Relaxed crystal structures

Zn3As2Se6 (I-43m), relaxed in r2SCAN+rVV10:
{"group": "I-43m", "cell": {"a": 10.527}, "sites": [["Zn", "12d", 0.25, 0.5, 0], ["As", "8c", 0.2634, 0.2634, 0.2634], ["Se", "24g", 0.112, 0.112, 0.3483]]}

Zn4As2Se (I-42d), relaxed in r2SCAN+rVV10:
{"group": "I-42d", "cell": {"a": 9.072, "c": 8.401}, "sites": [["Zn", "16e", 0.2848, 0.4686, 0.1725], ["As", "8d", 0.1474, 0.25, 0.125], ["Se", "4b", 0, 0, 0.5]]}

ZnInAsSe3 (Pmn21), relaxed in r2SCAN+rVV10:
{"group": "Pmn2_1", "cell": {"a": 7.994, "b": 8.643, "c": 9.241}, "sites": [["In", "2a", 0, 0.0954, 0.98], ["In", "2a", 0, 0.4004, 0.7594], ["As", "2a", 0, 0.9304, 0.5917], ["As", "2a", 0, 0.5055, 0.1848], ["Zn", "4b", 0.238, 0.27, 0.4531], ["Se", "2a", 0, 0.2462, 0.2907], ["Se", "2a", 0, 0.7701, 0.8099], ["Se", "4b", 0.2388, 0.089, 0.6551], ["Se", "4b", 0.2608, 0.5394, 0.5312]]}

Zn4InAsSe4 (R3m), relaxed in r2SCAN+rVV10:
{"group": "R3m", "cell": {"a": 4.068, "c": 49.618}, "sites": [["Zn", "3a", 0, 0, 0], ["Zn", "3a", 0, 0, 0.805], ["Zn", "3a", 0, 0, 0.2033], ["Zn", "3a", 0, 0, 0.6015], ["In", "3a", 0, 0, 0.4018], ["As", "3a", 0, 0, 0.0491], ["Se", "3a", 0, 0, 0.4558], ["Se", "3a", 0, 0, 0.854], ["Se", "3a", 0, 0, 0.2523], ["Se", "3a", 0, 0, 0.6505]]}

Zn4InAsSe4 (P1), relaxed in r2SCAN+rVV10:
{"group": "P1", "cell": {"a": 5.736, "b": 7.032, "c": 7.032, "alpha": 80.44, "beta": 65.94, "gamma": 65.88}, "sites": [["In", "1a", 0, 0, 0], ["Zn", "1a", 0.8006, 0.5748, 0.8063], ["Zn", "1a", 0.5844, 0.1948, 0.6117], ["Zn", "1a", 0.3988, 0.7788, 0.409], ["Zn", "1a", 0.1838, 0.3832, 0.207], ["As", "1a", 0.1546, 0.3062, 0.9015], ["Se", "1a", 0.9391, 0.8814, 0.6923], ["Se", "1a", 0.7441, 0.4871, 0.5074], ["Se", "1a", 0.5261, 0.0863, 0.3202], ["Se", "1a", 0.3552, 0.6733, 0.1125]]}
